Relaxed structures: P-62m TaN(11-20) on F-43m CuI(100)

4 cells of TaN(11-20) on 6 of CuI(100), with [0001] along [001]; the film is strained by +3.0% and −0.2% in the plane and −0.6% along its normal. The learned potential PET-MAD placed the film on the substrate, for up to three pairs of terminations. DFT then relaxed up to 6 Å on each side of the interface, with the rest of the substrate held and the rest of the film rigid, and the same atoms of each slab alone.

The interface (42 Cu, 42 I, 60 N and 60 Ta atoms), relaxed in r2SCAN+rVV10:
204
Lattice="4.2321 4.2321 0 -12.6964 12.6964 0 0 0 46.08" pbc="T T F"
I -0.122 2.044 6.841
I -4.354 6.276 6.841
I -8.586 10.508 6.841
I 0.113 6.284 6.853
I -4.119 10.516 6.853
I -8.351 14.748 6.853
Cu 2.108 2.865 7.65
Cu -2.124 7.097 7.65
Cu -6.357 11.33 7.65
Cu 0.019 4.155 8.336
Cu -4.213 8.387 8.336
Cu -0.026 8.394 8.342
Cu -8.445 12.619 8.336
Cu -4.258 12.626 8.342
Cu -8.49 16.858 8.342
I -2.119 4.219 9.941
I -6.351 8.452 9.941
I -10.583 12.684 9.941
I 2.112 4.225 9.997
I -2.12 8.457 9.997
I -6.352 12.689 9.997
Cu -2.116 2.116 11.465
Cu 2.116 2.116 11.465
Cu -6.348 6.348 11.465
Cu -2.116 6.348 11.465
Cu -10.58 10.58 11.465
Cu -6.348 10.58 11.465
I 0 2.116 12.961
I -4.232 6.348 12.961
I 0 6.348 12.961
I -8.464 10.58 12.961
I -4.232 10.58 12.961
I -8.464 14.812 12.961
Cu 0 0 14.458
Cu -4.232 4.232 14.458
Cu 0 4.232 14.458
Cu -8.464 8.464 14.458
Cu -4.232 8.464 14.458
Cu -8.464 12.696 14.458
I -2.116 4.232 15.954
I 2.116 4.232 15.954
I -6.348 8.464 15.954
I -2.116 8.464 15.954
I -10.58 12.696 15.954
I -6.348 12.696 15.954
Cu -2.116 2.116 17.45
Cu 2.116 2.116 17.45
Cu -6.348 6.348 17.45
Cu -2.116 6.348 17.45
Cu -10.58 10.58 17.45
Cu -6.348 10.58 17.45
I 0 2.116 18.946
I -4.232 6.348 18.946
I 0 6.348 18.946
I -8.464 10.58 18.946
I -4.232 10.58 18.946
I -8.464 14.812 18.946
Cu 0 0 20.443
Cu -4.232 4.232 20.443
Cu 0 4.232 20.443
Cu -8.464 8.464 20.443
Cu -4.232 8.464 20.443
Cu -8.464 12.696 20.443
I -2.115 4.237 21.915
I 2.118 4.248 21.91
I -6.345 8.441 21.895
I -2.113 8.438 21.923
I -10.579 12.715 21.924
I -6.355 12.707 21.899
Cu 2.097 6.363 23.448
Cu -6.338 10.579 23.386
Cu -2.126 10.57 23.441
Cu -6.365 14.824 23.442
Cu 2.128 2.149 23.458
Cu -2.061 6.338 23.489
I -8.447 10.433 24.837
I -0.008 2.092 24.88
I -4.227 6.231 24.866
I -4.256 10.617 24.859
I -8.46 14.882 24.907
I 0.035 6.343 24.958
Cu -8.4 12.601 26.078
Cu -4.31 8.334 26.173
Cu 0.021 4.12 26.375
N -6.541 6.845 27.947
N -4.41 8.94 27.944
N -8.283 12.824 27.937
N -0.177 0.461 27.965
N 1.953 2.594 27.957
N -4.065 4.361 27.967
N -1.945 6.461 27.95
N -10.399 10.69 27.952
N -2.13 2.406 28.332
N -0.007 4.513 28.254
N -6.348 10.88 28.329
N -8.472 8.759 28.36
Ta 0.018 2.375 28.779
Ta 2.167 4.509 28.787
Ta -2.17 4.56 28.784
Ta -5.301 5.608 28.832
Ta -0.03 6.701 28.775
Ta -3.169 7.687 28.843
Ta -6.351 8.743 28.806
Ta -8.492 10.892 28.798
Ta -4.206 10.884 28.793
Ta -11.631 11.93 28.837
Ta -6.357 13.029 28.8
Ta -9.538 14.066 28.844
N -0.873 1.165 30.437
N 1.233 3.287 30.427
N -3.366 3.657 30.436
N -1.238 5.77 30.422
N -7.219 7.507 30.44
N -5.098 9.622 30.427
N -9.715 10.016 30.442
N -7.606 12.136 30.427
N -5.291 5.586 30.878
N -3.172 7.696 30.887
N -11.644 11.937 30.884
N -9.531 14.059 30.886
Ta 1.046 1.356 31.426
Ta -2.119 2.411 31.416
Ta 3.162 3.474 31.427
Ta -0.003 4.528 31.422
Ta -3.168 5.582 31.426
Ta -5.294 7.697 31.426
Ta -1.051 7.699 31.425
Ta -8.467 8.763 31.417
Ta -3.178 9.814 31.424
Ta -6.353 10.877 31.408
Ta -9.524 11.941 31.427
Ta -7.407 14.056 31.429
N -0.186 0.463 32.99
N 1.93 2.579 32.99
N -4.052 4.363 32.99
N -1.936 6.479 32.99
N -6.534 6.811 32.99
N -4.418 8.928 32.99
N -10.4 10.711 32.99
N -8.284 12.827 32.99
N -2.119 2.412 33.457
N -0.003 4.527 33.457
N -8.467 8.76 33.457
N -6.351 10.876 33.457
Ta -0.002 2.411 34.002
Ta -2.121 4.53 34.004
Ta 2.115 4.527 34.002
Ta -5.292 5.588 34.012
Ta -0.005 6.646 34.004
Ta -3.176 7.705 34.012
Ta -6.35 8.759 34.002
Ta -8.469 10.878 34.004
Ta -4.234 10.875 34.002
Ta -11.64 11.937 34.012
Ta -6.353 12.994 34.004
Ta -9.524 14.053 34.012
N -0.904 1.198 35.602
N 1.212 3.314 35.602
N -3.336 3.629 35.602
N -1.22 5.745 35.602
N -7.252 7.546 35.602
N -5.136 9.662 35.602
N -9.685 9.977 35.602
N -7.569 12.093 35.602
N -5.296 5.588 36
N -3.18 7.704 36
N -11.644 11.937 36
N -9.528 14.053 36
Ta 1.06 1.349 36.56
Ta 3.177 3.465 36.56
Ta -3.186 5.594 36.555
Ta -5.288 7.697 36.56
Ta -1.07 7.71 36.555
Ta -3.172 9.813 36.56
Ta -9.534 11.943 36.555
Ta -7.418 14.059 36.555
Ta -2.12 2.415 36.713
Ta -0.004 4.531 36.713
Ta -8.468 8.763 36.713
Ta -6.352 10.879 36.713
N -4.173 4.465 38.147
N -2.057 6.581 38.147
N -10.521 10.813 38.147
N -8.405 12.929 38.147
N -0.071 0.363 38.158
N 2.045 2.479 38.158
N -6.419 6.711 38.158
N -4.303 8.827 38.158
Ta -0.035 2.448 38.904
Ta -2.099 4.509 38.914
Ta 2.081 4.564 38.904
Ta 0.017 6.625 38.914
Ta -6.383 8.796 38.904
Ta -8.447 10.857 38.914
Ta -4.267 10.912 38.904
Ta -6.331 12.973 38.914
N -2.125 2.422 39.119
N -0.009 4.538 39.119
N -8.473 8.77 39.119
N -6.357 10.886 39.119
Ta -5.291 5.583 39.326
Ta -3.175 7.699 39.326
Ta -11.639 11.932 39.326
Ta -9.523 14.048 39.326

The strained slab of P-62m TaN(11-20) alone (60 N and 60 Ta atoms), relaxed in r2SCAN+rVV10:
120
Lattice="4.2321 4.2321 0 -12.6964 12.6964 0 0 0 25.6" pbc="T T F"
N -0.173 0.465 7.11
N 1.943 2.581 7.11
N -4.051 4.348 7.11
N -1.935 6.464 7.11
N -6.521 6.813 7.11
N -4.405 8.929 7.11
N -10.4 10.696 7.11
N -8.283 12.812 7.11
N -2.112 2.406 7.499
N 0.004 4.522 7.499
N -8.46 8.755 7.499
N -6.344 10.871 7.499
Ta 0.033 2.376 7.931
Ta 2.149 4.492 7.931
Ta -2.139 4.554 7.931
Ta -0.023 6.67 7.931
Ta -6.316 8.724 7.931
Ta -4.2 10.84 7.931
Ta -8.487 10.902 7.931
Ta -6.371 13.018 7.931
Ta -5.286 5.58 7.984
Ta -3.17 7.696 7.984
Ta -11.634 11.928 7.984
Ta -9.518 14.044 7.984
N -0.868 1.156 9.593
N 1.248 3.272 9.593
N -3.358 3.656 9.594
N -1.242 5.772 9.594
N -7.216 7.504 9.593
N -5.1 9.62 9.593
N -9.706 10.004 9.594
N -7.59 12.12 9.594
N -5.286 5.58 10.035
N -3.17 7.696 10.035
N -11.635 11.928 10.035
N -9.519 14.044 10.035
Ta 1.057 1.346 10.585
Ta -2.113 2.406 10.572
Ta 3.173 3.462 10.585
Ta 0.003 4.522 10.572
Ta -3.166 5.582 10.586
Ta -5.291 7.694 10.585
Ta -1.05 7.698 10.586
Ta -8.461 8.754 10.572
Ta -3.175 9.81 10.585
Ta -6.345 10.87 10.572
Ta -9.514 11.931 10.586
Ta -7.398 14.047 10.586
N -0.18 0.456 12.149
N 1.936 2.572 12.149
N -4.046 4.356 12.149
N -1.93 6.472 12.149
N -6.528 6.804 12.149
N -4.412 8.92 12.149
N -10.394 10.704 12.149
N -8.278 12.82 12.149
N -2.112 2.405 12.616
N 0.004 4.521 12.616
N -8.461 8.753 12.616
N -6.345 10.869 12.616
Ta 0.005 2.404 13.161
Ta -2.114 4.523 13.162
Ta 2.121 4.52 13.161
Ta -5.286 5.582 13.171
Ta 0.002 6.639 13.162
Ta -3.17 7.698 13.171
Ta -6.343 8.752 13.161
Ta -8.462 10.871 13.162
Ta -4.227 10.868 13.161
Ta -11.634 11.93 13.171
Ta -6.346 12.987 13.162
Ta -9.518 14.046 13.171
N -0.897 1.191 14.761
N 1.219 3.307 14.761
N -3.33 3.622 14.761
N -1.214 5.738 14.761
N -7.246 7.539 14.761
N -5.13 9.655 14.761
N -9.678 9.97 14.761
N -7.562 12.086 14.761
N -5.289 5.581 15.159
N -3.173 7.697 15.159
N -11.637 11.93 15.159
N -9.521 14.046 15.159
Ta 1.067 1.342 15.719
Ta 3.183 3.458 15.719
Ta -3.18 5.587 15.714
Ta -5.281 7.69 15.719
Ta -1.064 7.703 15.714
Ta -3.165 9.806 15.719
Ta -9.528 11.936 15.714
Ta -7.412 14.052 15.714
Ta -2.114 2.408 15.872
Ta 0.002 4.524 15.872
Ta -8.462 8.756 15.872
Ta -6.346 10.872 15.872
N -0.065 0.356 17.317
N 2.051 2.472 17.317
N -4.167 4.458 17.306
N -2.05 6.574 17.306
N -6.413 6.704 17.317
N -4.297 8.82 17.317
N -10.515 10.806 17.306
N -8.399 12.922 17.306
Ta -0.029 2.441 18.063
Ta -2.093 4.502 18.073
Ta 2.087 4.557 18.063
Ta 0.023 6.618 18.073
Ta -6.377 8.789 18.063
Ta -8.441 10.85 18.073
Ta -4.261 10.905 18.063
Ta -6.325 12.966 18.073
N -2.118 2.415 18.278
N -0.002 4.531 18.278
N -8.466 8.763 18.278
N -6.35 10.879 18.278
Ta -5.284 5.576 18.485
Ta -3.168 7.692 18.485
Ta -11.633 11.925 18.485
Ta -9.517 14.041 18.485

The interface (42 Cu, 42 I, 60 N and 60 Ta atoms), relaxed in r2SCAN+rVV10:
204
Lattice="4.2321 4.2321 0 -12.6964 12.6964 0 0 0 50.4" pbc="T T F"
I -0.016 2.108 7.33
I -4.248 6.34 7.33
I -8.481 10.572 7.33
Cu -0.004 0.801 9.433
Cu -0.004 3.424 9.428
Cu -4.236 5.033 9.433
Cu -4.236 7.657 9.428
Cu -8.468 9.265 9.433
Cu -8.468 11.889 9.428
I -2.119 4.234 10.65
I -6.351 8.466 10.65
I -10.583 12.698 10.65
I 2.111 4.23 10.651
I -2.121 8.462 10.651
I -6.353 12.694 10.651
Cu -2.106 6.347 12.156
Cu 2.11 6.347 12.152
Cu -6.338 10.579 12.156
Cu -2.122 10.579 12.152
Cu -10.57 14.812 12.156
Cu -6.355 14.811 12.152
I 0 2.116 13.656
I -4.232 6.348 13.656
I 0 6.348 13.656
I -8.464 10.58 13.656
I -4.232 10.58 13.656
I -8.464 14.812 13.656
Cu 0 0 15.152
Cu -4.232 4.232 15.152
Cu 0 4.232 15.152
Cu -8.464 8.464 15.152
Cu -4.232 8.464 15.152
Cu -8.464 12.696 15.152
I -2.116 4.232 16.648
I 2.116 4.232 16.648
I -6.348 8.464 16.648
I -2.116 8.464 16.648
I -10.58 12.696 16.648
I -6.348 12.696 16.648
Cu -2.116 2.116 18.145
Cu 2.116 2.116 18.145
Cu -6.348 6.348 18.145
Cu -2.116 6.348 18.145
Cu -10.58 10.58 18.145
Cu -6.348 10.58 18.145
I 0 2.116 19.641
I -4.232 6.348 19.641
I 0 6.348 19.641
I -8.464 10.58 19.641
I -4.232 10.58 19.641
I -8.464 14.812 19.641
Cu 0 0 21.137
Cu -4.232 4.232 21.137
Cu 0 4.232 21.137
Cu -8.464 8.464 21.137
Cu -4.232 8.464 21.137
Cu -8.464 12.696 21.137
I -2.116 4.232 22.634
I 2.116 4.232 22.634
I -6.348 8.464 22.634
I -2.116 8.464 22.634
I -10.58 12.696 22.634
I -6.348 12.696 22.634
Cu 2.126 2.126 24.136
Cu 2.092 6.344 24.121
Cu -2.09 6.354 24.123
Cu -10.558 10.575 24.136
Cu -6.366 10.585 24.137
Cu -2.121 10.571 24.133
I -0.016 2.119 25.594
I -4.217 6.335 25.591
I 0.003 6.34 25.644
I -4.243 10.599 25.629
I -8.448 14.793 25.631
I -8.464 10.581 25.691
Cu -3.446 4.229 26.837
Cu -0.794 4.2 26.842
Cu -4.972 8.476 26.81
Cu -11.949 12.669 26.826
Cu -7.61 8.479 26.866
Cu -9.317 12.673 26.872
I -2.122 4.33 28.91
I -6.246 8.088 28.886
I -10.673 13.141 28.884
N -1.916 1.985 31.771
N 0.202 4.106 31.767
N -4.393 4.465 31.768
N -2.274 6.584 31.771
N -8.275 8.342 31.769
N -6.149 10.47 31.77
N -10.738 10.796 31.771
N -8.612 12.924 31.769
N 0.02 0.049 32.157
N 2.139 2.167 32.159
N -6.33 6.403 32.16
N -4.211 8.521 32.157
Ta -0.006 2.197 32.589
Ta -3.152 3.228 32.636
Ta 2.112 4.312 32.593
Ta -1.038 5.342 32.637
Ta -4.183 6.374 32.59
Ta -2.069 8.492 32.593
Ta -6.355 8.552 32.585
Ta -4.24 10.667 32.592
Ta -10.53 12.715 32.585
Ta -8.413 14.832 32.592
Ta -9.501 9.575 32.651
Ta -7.386 11.691 32.65
N -1.225 1.301 34.253
N 0.891 3.417 34.253
N -5.083 5.152 34.253
N -2.967 7.268 34.253
N -7.572 7.653 34.252
N -5.459 9.765 34.252
N -11.43 11.5 34.251
N -9.317 13.612 34.251
N -3.154 3.226 34.687
N -1.038 5.343 34.688
N -9.502 9.575 34.7
N -7.386 11.691 34.699
Ta 0.022 0.053 35.231
Ta 2.135 2.166 35.231
Ta -1.033 3.229 35.243
Ta -3.158 5.341 35.242
Ta 1.083 5.345 35.244
Ta -6.327 6.403 35.231
Ta -1.042 7.457 35.243
Ta -4.214 8.516 35.231
Ta -7.381 9.577 35.245
Ta -9.507 11.689 35.244
Ta -5.265 11.693 35.246
Ta -7.391 13.805 35.245
N -1.913 2.003 36.808
N 0.203 4.119 36.808
N -4.395 4.451 36.807
N -2.279 6.567 36.807
N -8.261 8.351 36.808
N -6.145 10.467 36.808
N -10.743 10.799 36.807
N -8.627 12.915 36.807
N 0.02 0.051 37.274
N 2.136 2.167 37.274
N -6.328 6.399 37.274
N -4.212 8.515 37.274
Ta 0.018 2.17 37.821
Ta -3.153 3.228 37.829
Ta 2.135 4.286 37.821
Ta -1.037 5.344 37.829
Ta -4.211 6.399 37.819
Ta -6.33 8.518 37.821
Ta -2.095 8.515 37.819
Ta -9.501 9.576 37.829
Ta -4.214 10.634 37.821
Ta -7.385 11.693 37.829
Ta -10.559 12.747 37.819
Ta -8.443 14.863 37.819
N -1.197 1.269 39.419
N 0.919 3.385 39.419
N -5.113 5.186 39.419
N -2.997 7.302 39.419
N -7.545 7.617 39.419
N -5.429 9.733 39.419
N -11.461 11.534 39.419
N -9.345 13.65 39.419
N -3.156 3.228 39.818
N -1.04 5.344 39.818
N -9.505 9.576 39.818
N -7.389 11.692 39.818
Ta -1.047 3.234 40.372
Ta -3.149 5.337 40.377
Ta 1.069 5.35 40.372
Ta -1.032 7.453 40.377
Ta -7.395 9.582 40.372
Ta -9.497 11.685 40.377
Ta -5.279 11.698 40.372
Ta -7.381 13.801 40.377
Ta 0.019 0.055 40.53
Ta 2.135 2.171 40.53
Ta -6.329 6.403 40.53
Ta -4.213 8.519 40.53
N -2.034 2.104 41.965
N 0.082 4.22 41.965
N -4.28 4.351 41.975
N -2.164 6.467 41.975
N -8.382 8.453 41.965
N -6.266 10.569 41.965
N -10.629 10.699 41.975
N -8.513 12.815 41.975
Ta 0.04 2.149 42.732
Ta 2.156 4.265 42.732
Ta -4.244 6.436 42.722
Ta -6.308 8.497 42.732
Ta -2.128 8.552 42.722
Ta -4.192 10.613 42.732
Ta -10.592 12.784 42.722
Ta -8.476 14.9 42.722
N 0.014 0.062 42.936
N 2.131 2.178 42.936
N -6.334 6.41 42.936
N -4.218 8.526 42.936
Ta -3.152 3.223 43.144
Ta -1.036 5.339 43.144
Ta -9.5 9.571 43.144
Ta -7.384 11.688 43.144
